Relaxed structures from a DFT study of the N vacancy at the intrinsic stacking fault on (111) in AlN (F-43m)

They can include metastable forms, forms that only their symmetry keeps from distorting, and reference structures, such as a clean host or a free molecule. Many lattices were held, and may come from another functional. Learned potentials proposed many of the starting structures, and made any amorphous part.

A periodic cell with the fault and a point defect at one site (132 Al and 131 N atoms, charge +1), relaxed in r2SCAN:
263
Lattice="9.2651 -5.3492 0 0 10.6984 0 0 0 27.6933" pbc="T T T"
Al 4.632 -2.675 0.023
Al 7.72 -2.675 0.023
Al 0 0 0.023
Al 3.088 0 0.023
Al 6.176 0 0.023
Al 1.544 2.674 0.023
Al 4.633 2.675 0.023
Al 7.721 2.674 0.023
Al -0.001 5.349 0.023
Al 3.088 5.349 0.023
Al 6.176 5.349 0.023
Al 1.544 8.023 0.023
N 4.632 -2.675 1.912
N 7.721 -2.675 1.912
N 0 0 1.912
N 3.088 0 1.911
N 6.176 0 1.912
N 1.544 2.675 1.912
N 4.632 2.675 1.912
N 7.721 2.675 1.912
N 0 5.349 1.912
N 3.088 5.349 1.912
N 6.176 5.349 1.912
N 1.544 8.024 1.912
Al 6.176 -3.566 2.543
Al 1.544 -0.892 2.543
Al 4.632 -0.892 2.543
Al 7.721 -0.892 2.543
Al 0 1.783 2.543
Al 3.088 1.783 2.543
Al 6.176 1.783 2.543
Al 1.544 4.458 2.543
Al 4.632 4.458 2.543
Al 7.721 4.458 2.543
Al 0 7.132 2.543
Al 3.088 7.132 2.543
N 6.177 -3.566 4.435
N 1.544 -0.892 4.435
N 4.632 -0.892 4.435
N 7.721 -0.892 4.435
N 0 1.783 4.435
N 3.088 1.783 4.435
N 6.176 1.783 4.435
N 1.544 4.458 4.435
N 4.632 4.458 4.435
N 7.721 4.458 4.435
N 0 7.132 4.435
N 3.088 7.132 4.435
Al 7.721 -4.458 5.062
Al 3.088 -1.783 5.062
Al 6.177 -1.783 5.062
Al 1.544 0.891 5.063
Al 4.632 0.891 5.062
Al 7.721 0.892 5.062
Al 0 3.566 5.062
Al 3.088 3.566 5.062
Al 6.176 3.566 5.062
Al 1.544 6.241 5.062
Al 4.632 6.241 5.062
Al 0 8.915 5.062
N 7.721 -4.458 6.957
N 3.088 -1.783 6.957
N 6.177 -1.783 6.957
N 1.544 0.892 6.958
N 4.632 0.892 6.957
N 7.721 0.892 6.957
N 0 3.566 6.957
N 3.088 3.566 6.957
N 6.176 3.566 6.957
N 1.544 6.241 6.957
N 4.632 6.241 6.957
N 0 8.916 6.957
Al 4.633 -2.675 7.58
Al 7.721 -2.675 7.581
Al 0 0 7.581
Al 3.088 0 7.581
Al 6.177 0 7.58
Al 1.544 2.675 7.582
Al 4.632 2.675 7.581
Al 7.721 2.675 7.58
Al 0 5.349 7.581
Al 3.088 5.349 7.581
Al 6.177 5.349 7.58
Al 1.544 8.024 7.581
N 4.633 -2.675 9.479
N 7.721 -2.675 9.48
N 0 0 9.481
N 3.088 0 9.481
N 6.177 0 9.479
N 1.544 2.674 9.481
N 4.632 2.674 9.48
N 7.721 2.675 9.479
N 0 5.349 9.479
N 3.088 5.349 9.479
N 6.177 5.349 9.479
N 1.544 8.024 9.48
Al 6.177 -3.566 10.1
Al 1.544 -0.892 10.102
Al 4.633 -0.892 10.1
Al 7.721 -0.891 10.1
Al 0 1.783 10.102
Al 3.088 1.783 10.102
Al 6.177 1.783 10.1
Al 1.544 4.458 10.1
Al 4.633 4.458 10.1
Al 7.721 4.458 10.1
Al 0 7.132 10.1
Al 3.088 7.132 10.1
N 6.177 -3.566 12.001
N 1.544 -0.891 12.005
N 4.633 -0.892 12.002
N 7.721 -0.891 12.001
N 0 1.783 12.005
N 3.088 1.783 12.005
N 6.176 1.783 12.001
N 1.544 4.458 12.002
N 4.632 4.458 12.001
N 7.721 4.457 12.002
N 0 7.132 12.001
N 3.088 7.132 12.001
Al 3.089 -1.784 12.619
Al 6.177 -1.783 12.619
Al 1.544 0.891 12.621
Al 4.634 0.891 12.619
Al 7.721 0.892 12.619
Al 0 3.568 12.619
Al 3.089 3.568 12.619
Al 6.176 3.566 12.619
Al 9.264 3.565 12.619
Al 1.544 6.241 12.619
Al 4.633 6.241 12.619
Al 7.719 6.24 12.619
N 7.72 -4.458 14.512
N 3.089 -1.784 14.512
N 6.177 -1.783 14.51
N 1.544 0.891 14.522
N 4.633 0.891 14.512
N 7.721 0.891 14.51
N 0 3.567 14.512
N 3.088 3.566 14.512
N 6.176 3.566 14.51
N 1.544 6.241 14.51
N 4.633 6.241 14.511
N -0.001 8.914 14.513
Al 6.175 -3.566 15.116
Al 9.259 -3.563 15.106
Al 4.634 -0.893 15.116
Al 7.719 -0.891 15.116
Al 3.094 1.786 15.106
Al 6.178 1.783 15.116
Al 1.544 4.46 15.116
Al 4.634 4.459 15.116
Al 7.719 4.456 15.116
Al 0 7.13 15.117
Al 3.089 7.13 15.117
Al 1.544 9.8 15.106
N 6.178 -3.567 17.009
N 9.264 -3.566 17.016
N 4.632 -0.892 17.008
N 7.721 -0.893 17.009
N 3.089 1.783 17.016
N 6.175 1.783 17.009
N 1.544 4.457 17.009
N 4.631 4.456 17.009
N 7.721 4.457 17.008
N 0 7.133 17.009
N 3.088 7.133 17.009
N 1.544 9.805 17.016
Al 1.544 0.891 17.525
Al 3.095 -1.787 17.614
Al 6.178 -1.784 17.617
Al 4.639 0.887 17.614
Al 7.721 0.891 17.616
Al 0 3.574 17.614
Al 3.088 3.574 17.614
Al 6.175 3.565 17.617
Al 9.258 3.562 17.614
Al 1.544 6.242 17.617
Al 4.632 6.24 17.616
Al 7.714 6.236 17.614
N 7.73 -4.454 19.513
N 3.08 -1.777 19.513
N 6.175 -1.783 19.515
N 4.622 0.895 19.513
N 7.721 0.891 19.514
N 0.001 3.555 19.513
N 3.086 3.555 19.513
N 6.177 3.566 19.515
N 1.544 6.239 19.515
N 4.632 6.24 19.514
N 0.008 8.922 19.513
Al 4.637 -2.678 20.148
Al 6.182 -0.003 20.148
Al 7.716 2.671 20.148
Al 6.171 5.346 20.148
Al -0.001 5.355 20.148
Al 3.089 5.355 20.148
Al 7.715 -2.672 20.151
Al 3.134 -0.027 20.166
Al 1.544 2.728 20.166
Al 4.638 2.677 20.15
Al 9.218 5.322 20.166
Al 1.544 8.017 20.15
N 4.629 -2.674 22.035
N 7.72 -2.675 22.036
N 0.008 0.004 22.031
N 3.08 0.004 22.031
N 6.174 0.001 22.034
N 1.544 2.665 22.031
N 4.633 2.675 22.035
N 7.723 2.676 22.034
N -0.001 5.346 22.034
N 3.088 5.346 22.034
N 6.179 5.35 22.034
N 1.544 8.023 22.035
Al 6.174 -3.566 22.674
Al 9.258 -3.563 22.678
Al 4.638 -0.895 22.676
Al 7.719 -0.891 22.674
Al 3.094 1.786 22.678
Al 6.178 1.784 22.674
Al 1.544 4.464 22.676
Al 4.634 4.458 22.674
Al 7.715 4.454 22.676
Al 0 7.13 22.674
Al 3.088 7.13 22.674
Al 1.544 9.799 22.678
N 6.176 -3.566 24.559
N 1.544 -0.891 24.557
N 4.63 -0.891 24.557
N 7.72 -0.892 24.559
N 0 1.783 24.557
N 3.087 1.783 24.557
N 6.177 1.783 24.559
N 1.544 4.454 24.557
N 4.633 4.458 24.559
N 7.723 4.459 24.557
N 0 7.131 24.559
N 3.088 7.131 24.559
Al 7.719 -4.457 25.196
Al 6.176 -1.783 25.196
Al 9.263 -1.783 25.197
Al 1.544 0.891 25.197
Al 4.633 0.892 25.196
Al 7.721 0.891 25.196
Al 3.089 3.566 25.197
Al 6.177 3.566 25.196
Al 1.544 6.24 25.196
Al 4.632 6.24 25.196
Al 0 8.914 25.196
Al 3.087 8.914 25.196
N 7.721 -4.458 27.081
N 3.088 -1.783 27.081
N 6.176 -1.783 27.082
N 1.544 0.891 27.081
N 4.632 0.892 27.081
N 7.72 0.891 27.082
N -0.001 3.566 27.081
N 3.088 3.566 27.082
N 6.177 3.566 27.081
N 1.544 6.24 27.081
N 4.632 6.24 27.082
N 0 8.915 27.081

A periodic cell with the fault and a point defect at one site (132 Al and 131 N atoms, charge +1), relaxed in r2SCAN:
263
Lattice="9.2651 -5.3492 0 0 10.6984 0 0 0 27.6933" pbc="T T T"
Al 4.639 -2.678 0.019
Al 7.716 -2.671 0.022
Al 3.138 -0.027 0.037
Al 6.183 -0.002 0.019
Al 1.545 2.731 0.038
Al 4.639 2.679 0.021
Al 7.717 2.672 0.019
Al 6.172 5.347 0.019
Al 9.218 5.322 0.037
Al 0 5.356 0.019
Al 3.09 5.356 0.019
Al 1.545 8.018 0.021
N 4.631 -2.672 1.905
N 7.721 -2.673 1.907
N 0.01 0.006 1.902
N 3.081 0.006 1.902
N 6.175 0.003 1.905
N 1.545 2.667 1.903
N 4.634 2.677 1.907
N 7.725 2.678 1.905
N 0.001 5.348 1.905
N 3.09 5.348 1.905
N 6.181 5.352 1.905
N 1.545 8.025 1.906
Al 6.176 -3.564 2.546
Al 9.26 -3.561 2.549
Al 4.64 -0.893 2.547
Al 7.72 -0.889 2.546
Al 3.096 1.789 2.549
Al 6.18 1.786 2.546
Al 1.545 4.466 2.548
Al 4.635 4.46 2.546
Al 7.716 4.456 2.548
Al 0.001 7.132 2.546
Al 3.089 7.132 2.546
Al 1.545 9.801 2.549
N 6.177 -3.563 4.43
N 1.545 -0.889 4.428
N 4.631 -0.888 4.428
N 7.721 -0.889 4.43
N 0.001 1.785 4.429
N 3.089 1.785 4.428
N 6.179 1.786 4.43
N 1.545 4.457 4.429
N 4.635 4.46 4.43
N 7.725 4.461 4.429
N 0.001 7.134 4.43
N 3.089 7.134 4.43
Al 7.721 -4.454 5.068
Al 3.089 -1.782 5.068
Al 6.177 -1.781 5.068
Al 1.545 0.894 5.068
Al 4.635 0.895 5.068
Al 7.722 0.894 5.068
Al -0.001 3.569 5.068
Al 3.091 3.569 5.068
Al 6.178 3.569 5.068
Al 1.545 6.242 5.068
Al 4.633 6.243 5.068
Al 0.002 8.916 5.068
N 7.721 -4.456 6.953
N 3.088 -1.781 6.953
N 6.176 -1.781 6.953
N 1.544 0.893 6.953
N 4.633 0.894 6.953
N 7.721 0.893 6.954
N 0 3.568 6.953
N 3.089 3.567 6.953
N 6.178 3.568 6.953
N 1.544 6.241 6.953
N 4.633 6.242 6.954
N 0.001 8.917 6.953
Al 4.632 -2.673 7.588
Al 7.72 -2.673 7.588
Al 0 0.002 7.588
Al 3.088 0.002 7.588
Al 6.177 0.002 7.588
Al 1.544 2.676 7.588
Al 4.633 2.677 7.588
Al 7.721 2.676 7.588
Al 0 5.351 7.588
Al 3.089 5.351 7.588
Al 6.177 5.351 7.588
Al 1.544 8.025 7.588
N 4.632 -2.673 9.477
N 7.72 -2.673 9.477
N -0.001 0.001 9.477
N 3.088 0.001 9.477
N 6.176 0.001 9.477
N 1.543 2.676 9.477
N 4.632 2.676 9.477
N 7.72 2.676 9.477
N -0.001 5.35 9.477
N 3.088 5.35 9.477
N 6.176 5.351 9.477
N 1.544 8.025 9.477
Al 6.176 -3.565 10.109
Al 1.544 -0.89 10.109
Al 4.632 -0.89 10.109
Al 7.72 -0.89 10.109
Al -0.001 1.784 10.108
Al 3.088 1.784 10.109
Al 6.176 1.784 10.109
Al 1.543 4.459 10.109
Al 4.632 4.459 10.109
Al 7.72 4.459 10.109
Al -0.001 7.133 10.109
Al 3.088 7.133 10.109
N 6.175 -3.566 12
N 9.264 -3.566 12
N 1.543 -0.891 12
N 4.631 -0.891 12
N 7.719 -0.891 12
N 3.087 1.784 12
N 6.175 1.784 12
N 9.264 1.784 12
N 1.543 4.458 12
N 4.631 4.458 12
N 7.72 4.458 12
N 3.087 7.133 12
Al 7.72 -4.457 12.627
Al 3.087 -1.783 12.627
Al 6.175 -1.783 12.627
Al 9.264 -1.783 12.627
Al 1.543 0.892 12.627
Al 4.631 0.892 12.627
Al 7.72 0.892 12.627
Al 3.087 3.567 12.627
Al 6.176 3.567 12.627
Al 9.264 3.567 12.627
Al 1.543 6.241 12.627
Al 4.631 6.241 12.627
N 7.72 -4.458 14.512
N 3.087 -1.783 14.512
N 6.175 -1.783 14.512
N 9.264 -1.783 14.512
N 1.543 0.892 14.512
N 4.631 0.891 14.512
N 7.72 0.892 14.512
N 3.087 3.566 14.512
N 6.175 3.566 14.512
N 9.264 3.566 14.512
N 1.543 6.241 14.512
N 4.631 6.241 14.512
Al 6.175 -3.566 15.125
Al 9.264 -3.566 15.125
Al 1.543 -0.892 15.125
Al 4.631 -0.892 15.125
Al 7.72 -0.892 15.125
Al 3.087 1.783 15.125
Al 6.175 1.783 15.125
Al 9.264 1.783 15.125
Al 1.543 4.458 15.125
Al 4.631 4.458 15.125
Al 7.72 4.458 15.125
Al 3.087 7.132 15.125
N 9.263 -3.567 17.013
N 4.631 -0.892 17.013
N 7.719 -0.893 17.013
N 3.087 1.782 17.013
N 6.175 1.782 17.013
N 9.263 1.782 17.013
N 1.542 4.457 17.013
N 4.631 4.457 17.013
N 7.719 4.457 17.013
N 3.086 7.131 17.012
N 6.175 7.131 17.012
N 1.542 9.806 17.013
Al 6.175 -1.784 17.622
Al 9.263 -1.784 17.622
Al 1.542 0.891 17.622
Al 4.631 0.891 17.622
Al 7.719 0.891 17.622
Al 3.087 3.565 17.622
Al 6.175 3.565 17.622
Al 9.263 3.565 17.622
Al 1.542 6.24 17.622
Al 4.631 6.24 17.622
Al 7.719 6.24 17.622
Al 3.087 8.914 17.622
N 6.175 -1.784 19.523
N 9.264 -1.784 19.523
N 1.543 0.891 19.524
N 4.631 0.891 19.523
N 7.72 0.891 19.522
N 3.087 3.565 19.523
N 6.175 3.565 19.523
N 9.264 3.565 19.523
N 1.543 6.24 19.523
N 4.631 6.24 19.522
N 7.72 6.24 19.523
N 3.087 8.914 19.523
Al 7.719 -2.675 20.139
Al 3.088 -0.001 20.138
Al 6.176 -0.001 20.139
Al 9.263 0 20.139
Al 1.543 2.674 20.138
Al 4.632 2.674 20.139
Al 7.719 2.673 20.139
Al 3.087 5.349 20.139
Al 6.175 5.348 20.139
Al 9.263 5.348 20.138
Al 1.543 8.022 20.139
Al 4.631 8.022 20.139
N 7.72 -2.675 22.044
N 0 -0.001 22.045
N 3.087 -0.001 22.045
N 6.176 -0.001 22.042
N 1.543 2.673 22.045
N 4.632 2.674 22.044
N 7.72 2.674 22.042
N -0.001 5.349 22.042
N 3.088 5.348 22.042
N 6.176 5.348 22.042
N 1.544 8.023 22.044
N 4.632 8.023 22.042
Al 9.262 -3.566 22.648
Al 3.09 1.784 22.649
Al 1.544 9.803 22.648
Al 4.635 -0.894 22.657
Al 7.72 -0.891 22.658
Al 6.178 1.782 22.658
Al 9.263 1.782 22.658
Al 1.544 4.46 22.657
Al 4.632 4.458 22.658
Al 7.718 4.455 22.657
Al 3.089 7.131 22.658
Al 6.175 7.131 22.658
N 6.178 -3.567 24.562
N 1.544 -0.89 24.571
N 4.633 -0.892 24.561
N 7.723 -0.893 24.562
N 0.001 1.782 24.571
N 3.087 1.782 24.571
N 6.175 1.782 24.562
N 1.544 4.458 24.561
N 4.631 4.456 24.562
N 7.721 4.457 24.561
N 0 7.134 24.562
N 3.088 7.134 24.562
Al 1.544 0.891 25.107
Al 3.096 -1.787 25.178
Al 6.179 -1.784 25.181
Al 4.639 0.887 25.178
Al 7.721 0.891 25.18
Al 0.001 3.574 25.178
Al 3.088 3.574 25.178
Al 6.175 3.565 25.181
Al 9.259 3.563 25.178
Al 1.545 6.242 25.181
Al 4.633 6.24 25.18
Al 7.715 6.236 25.178
N 7.732 -4.453 27.077
N 3.081 -1.776 27.077
N 6.177 -1.782 27.079
N 4.624 0.896 27.077
N 7.722 0.892 27.078
N 0.003 3.556 27.077
N 3.087 3.556 27.077
N 6.178 3.567 27.079
N 1.545 6.241 27.079
N 4.633 6.241 27.078
N 0.009 8.923 27.077

A periodic cell with the fault and a point defect at one site (132 Al and 131 N atoms, charge +1), relaxed in r2SCAN:
263
Lattice="9.2651 -5.3492 0 0 10.6984 0 0 0 27.6933" pbc="T T T"
Al 4.635 -2.675 0.009
Al 7.722 -2.666 0.007
Al 3.095 -0.003 0.007
Al 6.177 0.001 0.008
Al 1.544 2.683 0.007
Al 4.631 2.674 0.009
Al 7.714 2.672 0.007
Al 6.171 5.346 0.007
Al 0.001 5.352 0.009
Al 3.089 5.35 0.008
Al 1.552 8.021 0.007
N 4.632 -2.673 1.908
N 7.723 -2.684 1.906
N 3.079 0.005 1.906
N 6.177 0.001 1.906
N 1.543 2.665 1.906
N 4.634 2.676 1.908
N 7.73 2.682 1.906
N 0.001 5.349 1.908
N 3.089 5.35 1.906
N 6.187 5.354 1.906
N 1.537 8.031 1.906
Al 6.172 -3.562 2.544
Al 4.639 -0.893 2.541
Al 7.721 -0.884 2.541
Al 3.094 1.787 2.544
Al 6.172 1.78 2.541
Al 1.545 4.465 2.541
Al 4.627 4.456 2.541
Al 0 7.127 2.544
Al 3.094 7.13 2.541
Al 1.593 -0.919 2.56
Al 0.001 1.839 2.559
Al 7.673 4.431 2.559
N 6.176 -3.565 4.428
N 1.536 -0.886 4.424
N 4.631 -0.889 4.427
N 7.721 -0.894 4.427
N 0.001 1.774 4.424
N 3.09 1.784 4.428
N 6.18 1.785 4.427
N 1.545 4.455 4.427
N 4.636 4.46 4.427
N 7.73 4.463 4.424
N 0.001 7.132 4.428
N 3.086 7.134 4.427
Al 7.715 -4.453 5.069
Al 3.095 -1.786 5.068
Al 6.176 -1.781 5.067
Al 1.551 0.896 5.069
Al 4.635 0.893 5.067
Al 7.721 0.89 5.067
Al 0.001 3.573 5.068
Al 3.091 3.568 5.067
Al 6.171 3.563 5.068
Al 1.545 6.239 5.067
Al 4.631 6.242 5.067
Al 0 8.908 5.069
N 7.722 -4.458 6.949
N 3.086 -1.781 6.949
N 1.544 0.891 6.949
N 0 3.563 6.949
N 6.18 3.568 6.949
N 0 8.916 6.949
N 6.176 -1.783 6.951
N 4.634 0.892 6.951
N 7.722 0.891 6.951
N 3.09 3.566 6.951
N 1.544 6.24 6.951
N 4.632 6.242 6.951
Al 4.632 -2.674 7.588
Al 7.72 -2.674 7.588
Al 0 0 7.588
Al 3.09 0.001 7.588
Al 6.177 0 7.588
Al 1.546 2.675 7.588
Al 4.634 2.675 7.588
Al 7.722 2.673 7.588
Al 0 5.349 7.588
Al 3.089 5.349 7.588
Al 6.176 5.35 7.588
Al 1.544 8.022 7.588
N 4.632 -2.675 9.473
N 7.721 -2.675 9.473
N 0 0 9.473
N 3.089 0 9.473
N 6.177 0 9.474
N 1.545 2.674 9.473
N 4.633 2.675 9.473
N 7.721 2.674 9.473
N 0 5.348 9.473
N 3.089 5.349 9.474
N 6.177 5.349 9.473
N 1.544 8.023 9.473
Al 6.177 -3.566 10.109
Al 1.544 -0.892 10.108
Al 4.633 -0.892 10.109
Al 7.721 -0.892 10.109
Al 0 1.783 10.108
Al 3.089 1.783 10.109
Al 6.177 1.783 10.109
Al 1.545 4.457 10.109
Al 4.633 4.457 10.109
Al 7.721 4.457 10.108
Al 0 7.131 10.109
Al 3.088 7.132 10.109
N 6.177 -3.567 11.997
N 1.544 -0.892 11.996
N 4.633 -0.892 11.997
N 7.721 -0.892 11.997
N 0 1.782 11.996
N 3.088 1.782 11.997
N 6.177 1.782 11.997
N 1.544 4.457 11.997
N 4.633 4.457 11.997
N 7.721 4.457 11.996
N 0 7.131 11.997
N 3.088 7.131 11.997
Al 7.721 -4.459 12.628
Al 3.088 -1.784 12.628
Al 6.177 -1.784 12.628
Al 1.544 0.891 12.628
Al 4.633 0.891 12.628
Al 7.721 0.891 12.628
Al 0 3.565 12.628
Al 3.088 3.565 12.628
Al 6.177 3.565 12.628
Al 1.544 6.24 12.628
Al 4.633 6.24 12.628
Al 0 8.915 12.628
N 7.721 -4.459 14.509
N 3.088 -1.784 14.509
N 6.177 -1.784 14.509
N 1.544 0.891 14.509
N 4.633 0.891 14.509
N 7.721 0.891 14.509
N 0 3.565 14.509
N 3.088 3.565 14.509
N 6.177 3.565 14.509
N 1.544 6.24 14.509
N 4.633 6.24 14.509
N 0 8.914 14.509
Al 6.177 -3.567 15.127
Al 1.544 -0.893 15.127
Al 4.633 -0.893 15.127
Al 7.721 -0.893 15.127
Al 0 1.782 15.127
Al 3.088 1.782 15.127
Al 6.177 1.782 15.127
Al 1.544 4.457 15.127
Al 4.633 4.457 15.127
Al 7.721 4.457 15.127
Al 0 7.131 15.127
Al 3.088 7.131 15.127
N 6.177 -3.567 17.012
N 1.544 -0.892 17.012
N 4.632 -0.892 17.012
N 7.721 -0.892 17.012
N 0 1.782 17.012
N 3.088 1.782 17.012
N 6.177 1.782 17.012
N 1.544 4.457 17.012
N 4.633 4.457 17.012
N 7.721 4.457 17.012
N 0 7.131 17.012
N 3.088 7.131 17.012
Al 7.721 -4.458 17.626
Al 3.088 -1.784 17.626
Al 6.177 -1.784 17.626
Al 1.544 0.891 17.626
Al 4.633 0.891 17.626
Al 7.721 0.891 17.626
Al 0 3.565 17.626
Al 3.088 3.565 17.626
Al 6.177 3.565 17.626
Al 1.544 6.24 17.626
Al 4.633 6.24 17.626
Al 0 8.914 17.626
N 7.721 -4.458 19.524
N 3.088 -1.783 19.524
N 6.177 -1.784 19.523
N 1.544 0.891 19.524
N 4.633 0.891 19.523
N 7.721 0.891 19.523
N 0 3.566 19.524
N 3.088 3.566 19.523
N 6.177 3.566 19.524
N 1.544 6.24 19.523
N 4.633 6.24 19.523
N 0 8.915 19.524
Al 4.633 -2.675 20.144
Al 7.721 -2.675 20.144
Al 0 0 20.144
Al 3.089 0 20.144
Al 6.177 0 20.143
Al 1.544 2.674 20.144
Al 4.633 2.674 20.144
Al 7.721 2.674 20.144
Al 0 5.349 20.144
Al 3.088 5.349 20.143
Al 6.177 5.349 20.144
Al 1.544 8.023 20.144
N 4.633 -2.675 22.045
N 7.721 -2.675 22.045
N 0 0 22.046
N 3.088 0 22.045
N 6.177 0 22.044
N 1.544 2.674 22.045
N 4.633 2.675 22.045
N 7.721 2.675 22.045
N 0 5.349 22.045
N 3.089 5.349 22.044
N 6.177 5.349 22.045
N 1.544 8.024 22.045
Al 6.176 -3.566 22.661
Al 1.545 -0.892 22.661
Al 4.633 -0.891 22.662
Al 7.721 -0.891 22.662
Al 0 1.784 22.661
Al 3.089 1.783 22.662
Al 6.177 1.783 22.662
Al 1.545 4.458 22.662
Al 4.632 4.458 22.662
Al 7.721 4.458 22.661
Al 0 7.132 22.661
Al 3.089 7.132 22.662
N 6.177 -3.566 24.567
N 1.544 -0.891 24.568
N 4.633 -0.891 24.565
N 7.721 -0.891 24.565
N 0 1.783 24.568
N 3.089 1.784 24.567
N 6.177 1.784 24.565
N 1.545 4.458 24.565
N 4.633 4.458 24.565
N 7.722 4.459 24.568
N 0 7.133 24.567
N 3.089 7.133 24.565
Al 7.719 -4.456 25.172
Al 3.091 -1.784 25.18
Al 6.177 -1.781 25.181
Al 1.547 0.893 25.172
Al 4.634 0.891 25.181
Al 7.72 0.892 25.181
Al 0 3.57 25.18
Al 3.089 3.568 25.181
Al 6.174 3.565 25.18
Al 1.546 6.241 25.181
Al 4.632 6.241 25.181
Al 0 8.913 25.172
N 7.722 -4.457 27.094
N 3.089 -1.782 27.084
N 6.179 -1.783 27.084
N 1.544 0.892 27.094
N 4.631 0.892 27.084
N 7.722 0.894 27.084
N 0.001 3.567 27.084
N 3.087 3.566 27.084
N 6.177 3.567 27.084
N 1.544 6.243 27.084
N 4.635 6.241 27.084
N 0.001 8.917 27.094
Al 0.001 0.001 27.631
